Relaxed structures from a DFT study of an adlayer of CuCp on Al-terminated θ-CuAl2(001)

They can include metastable forms and reference structures, such as a clean host or a free molecule. Learned potentials proposed many of the starting structures, and made any amorphous part.

A slab (Al80C25Cu35H25), relaxed in rev-vdW-DF2 with the first 60 atoms held:
165
Lattice="13.5152 0 0 0 13.5152 0 0 0 27.5" pbc="T T F"
Al 2.275 0.068 6
Al 5.474 0.428 6
Al 13.447 2.275 6
Al 3.131 2.635 6
Al 7.681 2.771 6
Al 10.88 3.131 6
Al 5.338 4.978 6
Al 8.537 5.338 6
Al 13.087 5.474 6
Al 2.771 5.834 6
Al 10.744 7.681 6
Al 0.428 8.041 6
Al 4.978 8.177 6
Al 8.177 8.537 6
Al 2.635 10.384 6
Al 5.834 10.744 6
Al 10.384 10.88 6
Al 0.068 11.24 6
Al 8.041 13.087 6
Al 11.24 13.447 6
Cu 0 0 7.218
Cu 9.461 1.352 7.218
Cu 5.406 2.703 7.218
Cu 1.352 4.055 7.218
Cu 10.812 5.406 7.218
Cu 6.758 6.758 7.218
Cu 2.703 8.109 7.218
Cu 12.164 9.461 7.218
Cu 8.109 10.812 7.218
Cu 4.055 12.164 7.218
Al 3.987 0.924 8.435
Al 7.186 1.284 8.435
Al 11.736 1.419 8.435
Al 1.419 1.779 8.435
Al 9.393 3.627 8.435
Al 12.591 3.987 8.435
Al 3.627 4.122 8.435
Al 6.826 4.482 8.435
Al 1.284 6.33 8.435
Al 4.482 6.69 8.435
Al 9.033 6.826 8.435
Al 12.232 7.186 8.435
Al 6.69 9.033 8.435
Al 9.889 9.393 8.435
Al 0.924 9.529 8.435
Al 4.122 9.889 8.435
Al 12.096 11.736 8.435
Al 1.779 12.096 8.435
Al 6.33 12.232 8.435
Al 9.529 12.591 8.435
Cu 0 0 9.653
Cu 9.461 1.352 9.653
Cu 5.406 2.703 9.653
Cu 1.352 4.055 9.653
Cu 10.812 5.406 9.653
Cu 6.758 6.758 9.653
Cu 2.703 8.109 9.653
Cu 12.164 9.461 9.653
Cu 8.109 10.812 9.653
Cu 4.055 12.164 9.653
Al 2.287 0.098 10.798
Al 3.119 2.611 10.806
Al 5.318 4.962 10.784
Al 13.071 5.495 10.78
Al 10.713 7.694 10.799
Al 0.41 8.035 10.845
Al 4.996 8.182 10.848
Al 8.2 8.526 10.806
Al 2.629 10.402 10.842
Al 5.851 10.724 10.782
Al 0.089 11.257 10.778
Al 5.468 0.434 10.909
Al 13.453 2.272 10.911
Al 7.681 2.809 10.858
Al 10.921 3.127 10.855
Al 8.54 5.343 10.908
Al 2.776 5.817 10.851
Al 10.378 10.872 10.913
Al 8 13.088 10.856
Al 11.236 13.403 10.854
Cu 0.03 0.044 12.061
Cu 9.457 1.347 12.141
Cu 5.373 2.664 12.067
Cu 1.276 4.051 12.083
Cu 10.77 5.438 12.06
Cu 6.764 6.681 12.085
Cu 2.702 8.109 12.119
Cu 12.159 9.534 12.079
Cu 8.149 10.781 12.069
Cu 4.129 12.171 12.08
Al 7.161 1.214 13.077
Al 11.75 1.469 13.074
Al 9.333 3.643 13.068
Al 1.128 6.447 13.143
Al 4.368 6.545 13.148
Al 1.043 9.693 13.124
Al 4.275 9.772 13.131
Al 9.586 12.57 13.083
Al 3.565 3.933 13.191
Al 12.03 7.242 13.183
Al 6.889 8.969 13.195
Al 1.837 12.307 13.184
Al 6.303 4.498 13.327
Al 12.604 4.502 13.313
Al 6.309 11.698 13.331
Al 12.62 11.72 13.317
Al 3.983 0.964 13.359
Al 1.411 1.746 13.366
Al 9.072 6.823 13.359
Al 9.854 9.396 13.369
Cu 1.476 4.26 14.447
Cu 12.382 9.324 14.436
Cu 3.916 11.962 14.438
Cu 6.564 6.884 14.451
Cu 2.678 8.117 14.546
C 6.536 0.575 14.924
C 12.366 2.108 14.918
C 8.704 4.262 14.915
C 10.235 11.95 14.928
C 5.048 0.931 15.17
C 0.344 1.78 15.174
C 12.304 3.639 15.151
C 7.173 4.213 15.164
C 9.048 5.752 15.166
C 9.899 10.458 15.179
C 11.768 12.004 15.159
C 6.574 12.559 15.174
H 11.345 4.015 15.532
H 12.147 12.959 15.549
H 0.537 0.77 15.574
H 4.87 1.947 15.559
H 6.797 3.257 15.555
H 10.064 5.937 15.553
H 8.891 10.271 15.584
H 7.524 12.178 15.575
H 7.182 1.077 15.679
H 11.725 1.606 15.678
H 9.208 3.618 15.67
H 9.734 12.591 15.687
C 0.845 2.884 16.034
C 13.475 3.953 16.013
C 6.882 5.389 16.027
C 7.959 6.265 16.034
C 11.007 9.944 16.028
C 12.082 10.822 16.008
C 5.384 12.27 16.024
C 4.52 13.356 16.027
C 3.754 8.756 16.425
H 4.721 9.249 16.378
H 2.289 10.459 16.414
H 4.32 6.585 16.474
C 2.146 7.107 16.517
C 3.547 7.346 16.467
C 1.483 8.366 16.508
H 0.406 8.513 16.539
C 2.475 9.387 16.451
H 0.024 4.845 16.638
H 1.675 6.131 16.571
H 12.982 10.736 16.62
H 1.724 2.813 16.679
H 6.006 5.466 16.673
H 8.042 7.146 16.674
H 10.933 9.06 16.665
H 5.282 11.387 16.656
H 3.632 13.444 16.657

A slab (Al80C25Cu35H25), relaxed in rev-vdW-DF2 with the first 60 atoms held:
165
Lattice="13.5152 0 0 0 13.5152 0 0 0 27.5" pbc="T T F"
Al 2.275 0.068 6
Al 5.474 0.428 6
Al 13.447 2.275 6
Al 3.131 2.635 6
Al 7.681 2.771 6
Al 10.88 3.131 6
Al 5.338 4.978 6
Al 8.537 5.338 6
Al 13.087 5.474 6
Al 2.771 5.834 6
Al 10.744 7.681 6
Al 0.428 8.041 6
Al 4.978 8.177 6
Al 8.177 8.537 6
Al 2.635 10.384 6
Al 5.834 10.744 6
Al 10.384 10.88 6
Al 0.068 11.24 6
Al 8.041 13.087 6
Al 11.24 13.447 6
Cu 0 0 7.218
Cu 9.461 1.352 7.218
Cu 5.406 2.703 7.218
Cu 1.352 4.055 7.218
Cu 10.812 5.406 7.218
Cu 6.758 6.758 7.218
Cu 2.703 8.109 7.218
Cu 12.164 9.461 7.218
Cu 8.109 10.812 7.218
Cu 4.055 12.164 7.218
Al 3.987 0.924 8.435
Al 7.186 1.284 8.435
Al 11.736 1.419 8.435
Al 1.419 1.779 8.435
Al 9.393 3.627 8.435
Al 12.591 3.987 8.435
Al 3.627 4.122 8.435
Al 6.826 4.482 8.435
Al 1.284 6.33 8.435
Al 4.482 6.69 8.435
Al 9.033 6.826 8.435
Al 12.232 7.186 8.435
Al 6.69 9.033 8.435
Al 9.889 9.393 8.435
Al 0.924 9.529 8.435
Al 4.122 9.889 8.435
Al 12.096 11.736 8.435
Al 1.779 12.096 8.435
Al 6.33 12.232 8.435
Al 9.529 12.591 8.435
Cu 0 0 9.653
Cu 9.461 1.352 9.653
Cu 5.406 2.703 9.653
Cu 1.352 4.055 9.653
Cu 10.812 5.406 9.653
Cu 6.758 6.758 9.653
Cu 2.703 8.109 9.653
Cu 12.164 9.461 9.653
Cu 8.109 10.812 9.653
Cu 4.055 12.164 9.653
Al 2.308 0.105 10.768
Al 3.149 2.623 10.789
Al 7.713 2.804 10.774
Al 8.555 5.325 10.79
Al 13.118 5.505 10.774
Al 0.444 8.026 10.789
Al 5.01 8.213 10.768
Al 5.853 10.732 10.789
Al 10.417 10.915 10.767
Al 11.258 13.433 10.786
Al 5.463 0.427 10.859
Al 13.419 2.281 10.867
Al 10.866 3.131 10.862
Al 5.308 4.983 10.864
Al 2.756 5.836 10.863
Al 10.716 7.683 10.864
Al 8.163 8.535 10.859
Al 2.603 10.389 10.862
Al 0.051 11.24 10.864
Al 8.013 13.09 10.868
Cu 0.034 0.038 12.117
Cu 9.461 1.304 12.11
Cu 5.439 2.741 12.118
Cu 1.353 4.013 12.11
Cu 10.843 5.444 12.119
Cu 6.761 6.713 12.103
Cu 2.732 8.15 12.117
Cu 12.168 9.417 12.105
Cu 8.142 10.849 12.119
Cu 4.057 12.119 12.105
Al 1.708 1.69 13.037
Al 7.11 4.391 13.036
Al 12.519 7.091 13.04
Al 9.918 9.398 13.037
Al 4.41 9.796 13.032
Al 1.808 12.113 13.046
Al 9.833 12.491 13.034
Al 7.211 1.293 13.06
Al 12.62 4.007 13.068
Al 4.515 6.717 13.054
Al 11.713 1.312 13.158
Al 3.603 4.022 13.163
Al 9 6.706 13.178
Al 0.891 9.412 13.174
Al 6.3 12.113 13.175
Al 4.26 0.826 13.336
Al 9.662 3.527 13.341
Al 6.963 8.928 13.344
Al 1.564 6.232 13.35
Al 12.394 11.63 13.366
Cu 11.567 2.921 14.946
Cu 3.487 5.644 14.946
Cu 8.884 8.349 14.941
Cu 6.16 0.221 14.954
Cu 0.802 11.039 14.958
H 2.406 13.322 16.005
H 11.13 9.969 16.073
H 8.647 11.022 16.103
H 7.233 2.696 16.156
H 3.562 8.278 16.25
H 13.312 4.899 16.32
H 5.874 6.877 16.291
C 1.865 12.44 16.341
C 6.832 1.725 16.444
H 10.623 5.23 16.445
C 10.223 9.452 16.378
C 8.911 10.009 16.398
H 3.455 10.857 16.38
C 12.578 4.124 16.532
C 4.883 6.483 16.512
C 3.664 7.222 16.49
C 2.417 11.14 16.549
H 8.669 0.444 16.597
C 5.452 1.415 16.645
H 4.618 2.109 16.555
C 11.164 4.301 16.601
H 13.292 13.215 16.608
C 7.588 0.538 16.68
C 0.475 12.384 16.661
H 0.337 2.297 16.804
C 12.863 2.75 16.789
C 2.6 6.328 16.819
C 10.134 8.097 16.808
C 8.007 8.994 16.836
C 10.576 3.034 16.899
C 4.576 5.136 16.856
H 1.55 6.592 16.918
H 10.971 7.41 16.912
C 5.36 0.036 17.006
C 11.629 2.077 17.013
H 5.296 4.329 16.967
C 3.168 5.035 17.045
H 6.936 9.111 16.987
C 1.372 10.282 16.993
C 6.679 13.013 17.025
H 9.517 2.841 17.052
C 8.768 7.809 17.09
C 0.171 11.05 17.066
H 11.503 1.025 17.258
H 2.62 4.143 17.343
H 1.472 9.232 17.256
H 6.942 11.992 17.287
H 4.449 13.018 17.263
H 12.723 10.693 17.421
H 8.376 6.867 17.466

A slab (Al80C25Cu35H25), relaxed in rev-vdW-DF2 with the first 60 atoms held:
165
Lattice="13.5152 0 0 0 13.5152 0 0 0 27.5" pbc="T T F"
Al 2.275 0.068 6
Al 5.474 0.428 6
Al 13.447 2.275 6
Al 3.131 2.635 6
Al 7.681 2.771 6
Al 10.88 3.131 6
Al 5.338 4.978 6
Al 8.537 5.338 6
Al 13.087 5.474 6
Al 2.771 5.834 6
Al 10.744 7.681 6
Al 0.428 8.041 6
Al 4.978 8.177 6
Al 8.177 8.537 6
Al 2.635 10.384 6
Al 5.834 10.744 6
Al 10.384 10.88 6
Al 0.068 11.24 6
Al 8.041 13.087 6
Al 11.24 13.447 6
Cu 0 0 7.218
Cu 9.461 1.352 7.218
Cu 5.406 2.703 7.218
Cu 1.352 4.055 7.218
Cu 10.812 5.406 7.218
Cu 6.758 6.758 7.218
Cu 2.703 8.109 7.218
Cu 12.164 9.461 7.218
Cu 8.109 10.812 7.218
Cu 4.055 12.164 7.218
Al 3.987 0.924 8.435
Al 7.186 1.284 8.435
Al 11.736 1.419 8.435
Al 1.419 1.779 8.435
Al 9.393 3.627 8.435
Al 12.591 3.987 8.435
Al 3.627 4.122 8.435
Al 6.826 4.482 8.435
Al 1.284 6.33 8.435
Al 4.482 6.69 8.435
Al 9.033 6.826 8.435
Al 12.232 7.186 8.435
Al 6.69 9.033 8.435
Al 9.889 9.393 8.435
Al 0.924 9.529 8.435
Al 4.122 9.889 8.435
Al 12.096 11.736 8.435
Al 1.779 12.096 8.435
Al 6.33 12.232 8.435
Al 9.529 12.591 8.435
Cu 0 0 9.653
Cu 9.461 1.352 9.653
Cu 5.406 2.703 9.653
Cu 1.352 4.055 9.653
Cu 10.812 5.406 9.653
Cu 6.758 6.758 9.653
Cu 2.703 8.109 9.653
Cu 12.164 9.461 9.653
Cu 8.109 10.812 9.653
Cu 4.055 12.164 9.653
Al 3.093 2.575 10.777
Al 10.887 3.101 10.828
Al 5.304 4.973 10.784
Al 13.111 5.549 10.839
Al 2.775 5.84 10.794
Al 10.722 7.676 10.793
Al 5.002 8.18 10.817
Al 8.206 8.517 10.809
Al 2.607 10.374 10.848
Al 5.829 10.713 10.769
Al 10.401 10.851 10.849
Al 0.08 11.233 10.812
Al 11.229 13.409 10.836
Al 2.253 0.059 10.857
Al 5.431 0.429 10.919
Al 13.454 2.26 10.852
Al 7.67 2.794 10.898
Al 8.548 5.295 10.917
Al 7.967 13.095 10.864
Al 0.471 8.041 10.951
Cu 13.496 0.002 12.098
Cu 5.333 2.674 12.071
Cu 1.316 4.081 12.081
Cu 10.802 5.381 12.074
Cu 6.802 6.685 12.085
Cu 2.746 8.106 12.093
Cu 12.222 9.436 12.079
Cu 8.133 10.793 12.082
Cu 4.044 12.176 12.071
Cu 9.423 1.328 12.173
Al 12.552 3.933 13.011
Al 9.635 12.518 13.045
Al 7.092 1.199 13.085
Al 3.545 4.051 13.07
Al 4.428 6.626 13.134
Al 4.212 9.755 13.117
Al 11.714 1.336 13.2
Al 1.374 1.8 13.203
Al 9.486 3.579 13.196
Al 11.998 7.211 13.16
Al 6.86 8.986 13.217
Al 9.806 9.315 13.159
Al 12.315 11.714 13.249
Al 1.67 12.042 13.151
Al 3.902 0.958 13.334
Al 6.406 4.473 13.27
Al 1.616 6.218 13.28
Al 6.204 11.716 13.257
Al 9.063 6.72 13.368
Al 0.992 9.442 13.396
Cu 3.757 11.871 14.424
Cu 6.543 6.888 14.453
Cu 11.889 9.597 14.477
C 6.415 0.529 14.908
Cu 12.987 2.539 14.929
C 8.742 4.239 14.985
C 12.769 6.805 15.011
C 0.797 6.908 14.992
C 7.199 4.189 15.148
Cu 10.688 11.735 15.082
C 6.433 12.509 15.112
C 4.928 0.887 15.162
C 9.058 5.738 15.216
C 1.029 8.424 15.207
H 12.375 5.822 15.302
H 6.801 3.234 15.521
H 7.38 12.084 15.454
H 4.76 1.895 15.575
H 10.057 5.933 15.635
H 7.051 1.013 15.685
H 2.002 8.68 15.654
H 9.215 3.626 15.784
H 1.206 6.356 15.867
C 12.334 7.939 15.877
H 2.08 1.573 15.982
H 1.727 4.248 15.983
C 6.858 5.369 15.993
C 7.929 6.252 16.036
C 13.359 8.864 15.993
C 5.256 12.204 15.966
C 4.399 13.294 15.999
C 1.177 2.097 16.285
C 1.001 3.512 16.319
H 11.385 7.953 16.417
H 8.594 13.339 16.459
H 5.944 5.454 16.584
H 13.354 9.739 16.646
H 5.155 11.301 16.572
H 3.519 13.373 16.642
H 7.983 7.136 16.674
H 8.459 10.627 16.75
C 9.419 12.663 16.663
H 11.122 0.574 16.801
C 13.51 1.493 16.81
C 9.348 11.248 16.832
H 13.355 0.426 16.933
C 13.233 3.779 16.868
C 10.764 13.071 16.883
H 12.809 4.763 17.052
C 10.655 10.786 17.145
C 12.612 2.537 17.173
C 11.532 11.916 17.174
H 10.926 9.765 17.391
H 12.596 11.886 17.395
H 11.632 2.422 17.631

A slab (Al80C30Cu36H30), relaxed in rev-vdW-DF2 with the first 60 atoms held:
176
Lattice="13.5152 0 0 0 13.5152 0 0 0 27.5" pbc="T T F"
Al 2.275 0.068 6
Al 5.474 0.428 6
Al 13.447 2.275 6
Al 3.131 2.635 6
Al 7.681 2.771 6
Al 10.88 3.131 6
Al 5.338 4.978 6
Al 8.537 5.338 6
Al 13.087 5.474 6
Al 2.771 5.834 6
Al 10.744 7.681 6
Al 0.428 8.041 6
Al 4.978 8.177 6
Al 8.177 8.537 6
Al 2.635 10.384 6
Al 5.834 10.744 6
Al 10.384 10.88 6
Al 0.068 11.24 6
Al 8.041 13.087 6
Al 11.24 13.447 6
Cu 0 0 7.218
Cu 9.461 1.352 7.218
Cu 5.406 2.703 7.218
Cu 1.352 4.055 7.218
Cu 10.812 5.406 7.218
Cu 6.758 6.758 7.218
Cu 2.703 8.109 7.218
Cu 12.164 9.461 7.218
Cu 8.109 10.812 7.218
Cu 4.055 12.164 7.218
Al 3.987 0.924 8.435
Al 7.186 1.284 8.435
Al 11.736 1.419 8.435
Al 1.419 1.779 8.435
Al 9.393 3.627 8.435
Al 12.591 3.987 8.435
Al 3.627 4.122 8.435
Al 6.826 4.482 8.435
Al 1.284 6.33 8.435
Al 4.482 6.69 8.435
Al 9.033 6.826 8.435
Al 12.232 7.186 8.435
Al 6.69 9.033 8.435
Al 9.889 9.393 8.435
Al 0.924 9.529 8.435
Al 4.122 9.889 8.435
Al 12.096 11.736 8.435
Al 1.779 12.096 8.435
Al 6.33 12.232 8.435
Al 9.529 12.591 8.435
Cu 0 0 9.653
Cu 9.461 1.352 9.653
Cu 5.406 2.703 9.653
Cu 1.352 4.055 9.653
Cu 10.812 5.406 9.653
Cu 6.758 6.758 9.653
Cu 2.703 8.109 9.653
Cu 12.164 9.461 9.653
Cu 8.109 10.812 9.653
Cu 4.055 12.164 9.653
Al 2.271 0.097 10.807
Al 13.409 2.335 10.758
Al 3.119 2.629 10.834
Al 7.689 2.843 10.81
Al 10.874 3.174 10.787
Al 5.324 4.976 10.801
Al 2.802 5.853 10.8
Al 10.754 7.637 10.791
Al 0.418 7.977 10.816
Al 4.989 8.182 10.836
Al 8.217 8.478 10.759
Al 2.493 10.46 10.841
Al 5.83 10.713 10.794
Al 10.388 10.891 10.835
Al 11.235 13.438 10.837
Al 5.609 0.369 10.855
Al 8.567 5.335 10.916
Al 13.065 5.482 10.914
Al 13.411 11.336 11.1
Al 8.212 13.001 11.111
Cu 12.143 9.347 12.049
Cu 13.512 0.129 12.057
Cu 9.477 1.474 12.051
Cu 5.403 2.671 12.088
Cu 1.335 4.137 12.092
Cu 10.82 5.405 12.095
Cu 6.786 6.689 12.089
Cu 2.693 8.186 12.074
Cu 8.107 10.683 12.056
Cu 4.043 12.179 12.137
Al 3.928 0.976 13.045
Al 11.873 1.711 13.03
Al 9.747 9.104 13.034
Al 0.846 9.548 13.041
Al 4.177 9.89 13.038
Al 7.26 1.318 13.059
Al 3.731 4.22 13.098
Al 1.273 1.874 13.19
Al 6.652 4.457 13.179
Al 1.5 6.373 13.173
Al 4.42 6.859 13.245
Al 6.8 8.964 13.189
Al 6.286 11.938 13.196
Al 1.848 12.51 13.284
Al 9.835 3.509 13.405
Al 12.639 4.194 13.41
Al 9.018 6.614 13.412
Al 11.811 7.307 13.401
Al 9.541 11.708 13.758
Al 12.074 12.627 13.765
Cu 10.023 0.666 14.258
Cu 11.595 10.152 14.256
Cu 1.718 3.928 14.502
Cu 6.515 6.877 14.505
C 7.117 0.658 14.991
C 0.736 6.761 15.035
C 0.987 10.192 14.979
C 1.159 11.73 15.011
C 6.934 12.635 14.978
Cu 2.789 1.657 15.104
C 7.407 4.071 15.057
C 8.948 4.214 15.09
C 12.713 6.596 15.079
Cu 5.191 8.953 15.084
C 12.58 5.069 15.274
C 9.107 5.738 15.281
H 1.112 7.747 15.325
H 6.235 1.184 15.384
H 7.02 3.091 15.355
H 1.873 9.666 15.359
C 8.315 12.077 15.384
C 13.282 12.267 15.404
H 11.643 4.729 15.735
H 10.054 6.067 15.729
H 6.168 12.351 15.722
C 8.356 0.891 15.789
C 13.266 9.931 15.775
H 1.897 11.993 15.788
C 6.905 5.193 15.901
C 1.262 5.649 15.879
H 9.353 3.69 15.988
C 0.285 4.678 16.026
C 7.899 6.147 16.043
H 12.308 7.114 15.98
H 8.283 11.14 15.964
C 12.598 11.11 16.042
C 9.009 13.217 16.039
H 13.297 13.197 15.995
H 8.629 1.847 16.238
H 13.005 8.967 16.212
H 5.944 5.175 16.419
H 2.226 5.692 16.388
H 5.155 2.695 16.519
H 3.456 10.889 16.5
H 4.763 0.007 16.617
H 2.805 8.249 16.608
C 4.217 2.186 16.727
H 0.336 3.818 16.692
H 7.865 7.008 16.709
C 4.134 10.067 16.712
H 11.744 11.194 16.719
H 9.862 13.114 16.715
C 4.008 0.774 16.775
C 3.791 8.678 16.764
C 2.985 2.819 17.042
C 2.653 0.544 17.147
C 4.96 7.955 17.129
C 5.506 10.189 17.072
H 2.836 3.887 17.167
H 6.067 11.114 17.168
C 2.016 1.797 17.293
H 5.014 6.884 17.299
C 6.017 8.896 17.317
H 2.189 13.093 17.32
H 0.979 1.946 17.584
H 7.034 8.672 17.627

A slab (Al80C30Cu36H30), relaxed in rev-vdW-DF2 with the first 60 atoms held:
176
Lattice="13.5152 0 0 0 13.5152 0 0 0 27.5" pbc="T T F"
Al 2.275 0.068 6
Al 5.474 0.428 6
Al 13.447 2.275 6
Al 3.131 2.635 6
Al 7.681 2.771 6
Al 10.88 3.131 6
Al 5.338 4.978 6
Al 8.537 5.338 6
Al 13.087 5.474 6
Al 2.771 5.834 6
Al 10.744 7.681 6
Al 0.428 8.041 6
Al 4.978 8.177 6
Al 8.177 8.537 6
Al 2.635 10.384 6
Al 5.834 10.744 6
Al 10.384 10.88 6
Al 0.068 11.24 6
Al 8.041 13.087 6
Al 11.24 13.447 6
Cu 0 0 7.218
Cu 9.461 1.352 7.218
Cu 5.406 2.703 7.218
Cu 1.352 4.055 7.218
Cu 10.812 5.406 7.218
Cu 6.758 6.758 7.218
Cu 2.703 8.109 7.218
Cu 12.164 9.461 7.218
Cu 8.109 10.812 7.218
Cu 4.055 12.164 7.218
Al 3.987 0.924 8.435
Al 7.186 1.284 8.435
Al 11.736 1.419 8.435
Al 1.419 1.779 8.435
Al 9.393 3.627 8.435
Al 12.591 3.987 8.435
Al 3.627 4.122 8.435
Al 6.826 4.482 8.435
Al 1.284 6.33 8.435
Al 4.482 6.69 8.435
Al 9.033 6.826 8.435
Al 12.232 7.186 8.435
Al 6.69 9.033 8.435
Al 9.889 9.393 8.435
Al 0.924 9.529 8.435
Al 4.122 9.889 8.435
Al 12.096 11.736 8.435
Al 1.779 12.096 8.435
Al 6.33 12.232 8.435
Al 9.529 12.591 8.435
Cu 0 0 9.653
Cu 9.461 1.352 9.653
Cu 5.406 2.703 9.653
Cu 1.352 4.055 9.653
Cu 10.812 5.406 9.653
Cu 6.758 6.758 9.653
Cu 2.703 8.109 9.653
Cu 12.164 9.461 9.653
Cu 8.109 10.812 9.653
Cu 4.055 12.164 9.653
Al 2.289 0.086 10.787
Al 5.483 0.412 10.845
Al 13.438 2.304 10.833
Al 3.14 2.615 10.787
Al 7.712 2.808 10.785
Al 10.902 3.146 10.837
Al 8.541 5.348 10.843
Al 13.108 5.531 10.776
Al 10.73 7.713 10.803
Al 0.44 8.047 10.796
Al 4.954 8.169 10.816
Al 8.17 8.549 10.833
Al 5.816 10.696 10.799
Al 0.143 11.222 10.84
Al 8.011 13.081 10.836
Al 11.218 13.405 10.832
Al 5.294 4.979 10.868
Al 2.792 5.846 10.917
Al 2.635 10.354 10.927
Al 10.371 10.859 10.853
Cu 13.506 0.026 12.098
Cu 9.489 1.327 12.139
Cu 5.459 2.722 12.084
Cu 1.394 4.1 12.082
Cu 10.784 5.457 12.102
Cu 6.726 6.744 12.088
Cu 2.686 8.093 12.073
Cu 12.209 9.47 12.097
Cu 8.079 10.784 12.127
Cu 4.04 12.101 12.077
Al 12.066 11.758 13.027
Al 7.221 1.314 13.081
Al 11.794 1.523 13.054
Al 1.551 1.679 13.079
Al 9.422 3.627 13.124
Al 6.954 4.465 13.134
Al 9.139 7.049 13.062
Al 12.31 7.166 13.055
Al 6.557 9.066 13.132
Al 12.586 4.232 13.151
Al 6.334 12.115 13.195
Al 1.799 12.27 13.151
Al 9.454 12.577 13.182
Al 4.199 0.936 13.265
Al 3.589 3.753 13.252
Al 4.522 6.944 13.287
Al 0.822 9.147 13.319
Al 9.966 9.542 13.259
Al 1.343 6.313 13.361
Al 3.998 9.829 13.406
Cu 1.099 3.687 14.468
Cu 7.05 6.807 14.455
Cu 4.199 12.323 14.477
Cu 6.152 0.279 15.017
Cu 12.291 2.805 15.036
C 3.766 6.097 14.995
C 1.506 9.987 15.038
Cu 10.653 11.372 14.957
C 1.384 11.529 15.021
C 3.914 4.564 15.089
C 2.258 6.317 15.222
C 3.029 9.794 15.254
H 0.394 11.925 15.29
H 4.905 4.24 15.44
H 1.983 7.279 15.675
H 3.326 8.841 15.713
H 4.343 6.561 15.821
C 2.755 4.12 15.92
H 0.965 9.589 15.925
C 2.505 12.006 15.881
H 10.144 1.118 16.048
C 1.815 5.135 16
H 9.757 8.743 16.033
C 3.446 10.996 16.027
H 7.863 2.401 16.116
H 8.977 6.495 16.144
H 12.407 9.204 16.062
H 7.564 8.827 16.228
C 7.904 6.584 16.329
C 10.233 9.677 16.315
C 7.209 1.595 16.438
C 10.888 1.822 16.41
H 9.792 3.788 16.407
C 11.64 9.907 16.375
H 2.507 12.971 16.39
H 2.721 3.175 16.469
C 7.179 7.836 16.462
H 5.221 2.614 16.639
C 10.706 3.225 16.587
H 0.926 5.126 16.633
H 8.597 13.35 16.595
C 7.603 0.249 16.716
C 5.815 1.708 16.716
H 4.305 11.022 16.701
H 12.67 0.502 16.774
C 12.229 1.495 16.787
C 9.575 10.841 16.822
H 8.501 10.961 16.937
C 11.848 11.203 16.915
C 11.934 3.77 17.045
C 7.122 5.584 17.001
C 5.35 0.436 17.149
H 7.399 4.537 17.111
H 12.814 11.658 17.12
C 6.458 13.05 17.148
C 12.876 2.701 17.177
C 6.006 7.572 17.202
C 10.576 11.78 17.194
H 12.113 4.818 17.28
H 6.428 12.003 17.443
H 4.339 0.203 17.47
C 5.982 6.196 17.534
H 5.245 8.306 17.466
H 0.379 2.787 17.55
H 10.412 12.753 17.651
H 5.19 5.692 18.087
